Relaxed surfaces of LaTeAsCa (P4/mmm)

Miller indices refer to the conventional cell with roughly a = 4.4 Å, c = 6.3 Å. A slab's termination, or an adsorbate's site, needn't be the most stable one. Unless it was free, the lattice is the bulk crystal's, which may come from another functional.

A (001) slab (2 As, 2 Ca, 2 La and 2 Te atoms), relaxed in r2SCAN+rVV10 with the first 4 atoms held:
8
Lattice="4.3916 0 0 0 4.3916 0 0 0 25.2092" pbc="T T F"
Te 0 0 11.01
Ca 2.196 2.196 11.01
La 0 0 14.199
As 2.196 2.196 14.199
La 0 0 7.864
As 2.196 2.196 7.91
Ca 2.196 2.196 17.143
Te 0 0 17.493

A (110) slab (5 As, 5 Ca, 5 La and 5 Te atoms), relaxed in r2SCAN+rVV10:
20
Lattice="6.2107 0 0 0 6.3795 0 0 0 28.0613" pbc="T T F"
Te 0 3.19 7.552
Ca 3.105 3.19 7.832
As 3.105 0 7.936
La 0 0 7.986
Ca 0 3.19 10.844
As 0 0 10.934
La 3.105 0 10.937
Te 3.105 3.19 10.927
La 0 0 14.031
As 3.105 0 14.031
Te 0 3.19 14.031
Ca 3.105 3.19 14.031
As 0 0 17.128
La 3.105 0 17.124
Te 3.105 3.19 17.135
Ca 0 3.19 17.217
La 0 0 20.076
As 3.105 0 20.125
Ca 3.105 3.19 20.229
Te 0 3.19 20.509

A (113) slab (7 As, 7 Ca, 7 La and 7 Te atoms), relaxed in r2SCAN+rVV10 with the first 12 atoms held:
28
Lattice="6.2107 0 0 3.1053 11.291 0 0 0 28.7991" pbc="T T F"
La 3.105 1.042 12.206
As 6.211 1.042 12.206
Ca 3.105 5.407 13.084
Te 6.211 5.407 13.084
La 3.105 9.771 13.961
As 6.211 9.771 13.961
Te 3.105 2.845 14.838
Ca 6.211 2.845 14.838
As 3.105 7.209 15.715
La 6.211 7.209 15.715
Ca 3.105 0.282 16.593
Te 6.211 0.282 16.593
Te 6.211 1.95 7.726
Ca 3.105 2.003 8.212
Te 6.211 10.476 9.434
Ca 3.105 10.724 9.71
La 6.211 3.458 10.53
As 3.105 3.558 10.627
Te 3.105 7.965 11.223
Ca 6.211 8.194 11.532
As 6.211 4.586 17.304
La 3.105 4.641 17.378
Ca 3.105 9.127 18.394
Te 6.211 8.895 18.488
As 3.105 2.126 19.079
La 6.211 2.168 19.129
As 3.105 10.975 20.722
La 6.211 11.052 20.731

A (100) slab (8 As, 8 Ca, 8 La and 8 Te atoms), relaxed in r2SCAN+rVV10:
32
Lattice="6.3795 0 0 0 8.7832 0 0 0 33.2064" pbc="T T F"
Te 3.19 0 7.609
La 0 0 8.178
Ca 3.19 2.052 9.98
Ca 3.19 6.731 9.98
As 0 2.098 10.087
As 0 6.685 10.087
Te 3.19 4.392 12.039
La 0 4.392 12.124
La 0 0 12.32
Te 3.19 0 12.272
As 0 2.243 14.415
Ca 3.19 2.248 14.394
As 0 6.54 14.415
Ca 3.19 6.536 14.394
La 0 0 16.618
Te 3.19 0 16.571
La 0 4.392 16.588
Te 3.19 4.392 16.635
As 0 2.149 18.791
Ca 3.19 2.144 18.813
As 0 6.635 18.791
Ca 3.19 6.639 18.813
La 0 4.392 20.886
Te 3.19 4.392 20.934
La 0 0 21.082
Te 3.19 0 21.167
As 0 2.293 23.119
As 0 6.49 23.119
Ca 3.19 2.34 23.226
Ca 3.19 6.444 23.226
La 0 4.392 25.029
Te 3.19 4.392 25.597

A (112) slab (7 As, 7 Ca, 7 La and 7 Te atoms), relaxed in r2SCAN+rVV10 with the first 16 atoms held:
28
Lattice="6.2107 0 0 0 8.9034 0 0 0 31.2153" pbc="T T F"
As 0 2.405 12.27
La 3.105 2.405 12.27
Te 0 6.857 12.27
Ca 3.105 6.857 12.27
La 0 0.239 14.495
As 3.105 0.239 14.495
Ca 0 4.69 14.495
Te 3.105 4.69 14.495
Te 0 2.524 16.72
Ca 3.105 2.524 16.72
As 0 6.976 16.72
La 3.105 6.976 16.72
Ca 0 0.358 18.945
Te 3.105 0.358 18.945
La 0 4.81 18.945
As 3.105 4.81 18.945
Te 0 2.429 7.683
Ca 3.105 2.569 8.166
Te 3.105 0.051 9.915
Ca 0 0.404 10.128
La 0 4.453 10.147
As 3.105 4.57 10.221
As 0 2.541 21.019
La 3.105 2.623 21.107
Ca 3.105 7.186 21.177
Te 0 6.96 21.335
As 3.105 0.514 23.141
La 0 0.594 23.125

A (111) slab (6 As, 6 Ca, 6 La and 6 Te atoms), relaxed in r2SCAN+rVV10 with the first 8 atoms held:
24
Lattice="6.2107 0 0 3.1053 7.0951 0 0 0 30.9966" pbc="T T F"
La 3.105 4.377 13.404
As 6.211 4.377 13.404
Ca 3.105 0.15 14.8
Te 6.211 0.15 14.8
As 3.105 3.018 16.196
La 6.211 3.018 16.196
Ca 3.105 5.886 17.592
Te 6.211 5.886 17.592
La 6.211 0.022 8.03
As 3.105 0.14 8.023
Te 6.211 2.925 9.036
Ca 3.105 2.784 9.258
As 3.105 5.702 10.574
La 6.211 5.724 10.576
Te 3.105 1.503 12.043
Ca 6.211 1.59 11.979
La 3.105 1.687 18.935
As 6.211 1.676 18.949
Te 3.105 4.531 20.499
Ca 6.211 4.571 20.574
As 3.105 0.283 21.602
La 6.211 0.449 21.603
Ca 3.105 2.716 23.037
Te 6.211 3.061 23.424

A (210) slab (14 As, 14 Ca, 14 La and 14 Te atoms), relaxed in r2SCAN+rVV10:
56
Lattice="6.3795 0 0 0 19.6398 0 0 0 29.3879" pbc="T T F"
Ca 3.19 18.91 7.834
As 0 18.908 7.931
Te 3.19 2.189 8.578
Te 3.19 11.79 8.561
La 0 1.991 8.964
La 0 11.985 9.06
Ca 3.19 14.608 9.838
Ca 3.19 4.928 9.884
As 0 14.654 9.892
As 0 4.915 9.973
Te 3.19 7.902 10.554
Te 3.19 17.62 10.631
La 0 17.678 10.594
La 0 7.704 10.918
Ca 3.19 10.797 11.624
Ca 3.19 0.988 11.656
As 0 10.779 11.717
As 0 0.964 11.762
La 0 3.861 12.784
Te 3.19 3.894 12.789
Te 3.19 13.709 12.794
La 0 13.818 12.792
Ca 3.19 6.9 13.62
Ca 3.19 16.717 13.646
As 0 6.896 13.716
As 0 16.72 13.66
La 0 0 14.694
Te 3.19 0 14.694
La 0 9.82 14.694
Te 3.19 9.82 14.694
As 0 2.92 15.728
Ca 3.19 2.923 15.742
As 0 12.744 15.672
Ca 3.19 12.74 15.768
La 0 5.822 16.595
Te 3.19 5.931 16.594
Te 3.19 15.746 16.599
La 0 15.779 16.604
As 0 18.676 17.626
As 0 8.861 17.671
Ca 3.19 18.651 17.732
Ca 3.19 8.843 17.764
La 0 11.936 18.47
La 0 1.962 18.794
Te 3.19 2.02 18.757
Te 3.19 11.738 18.834
As 0 14.725 19.415
As 0 4.986 19.496
Ca 3.19 5.032 19.55
Ca 3.19 14.712 19.504
La 0 7.655 20.328
La 0 17.649 20.424
Te 3.19 7.85 20.827
Te 3.19 17.451 20.809
As 0 0.732 21.457
Ca 3.19 0.73 21.554
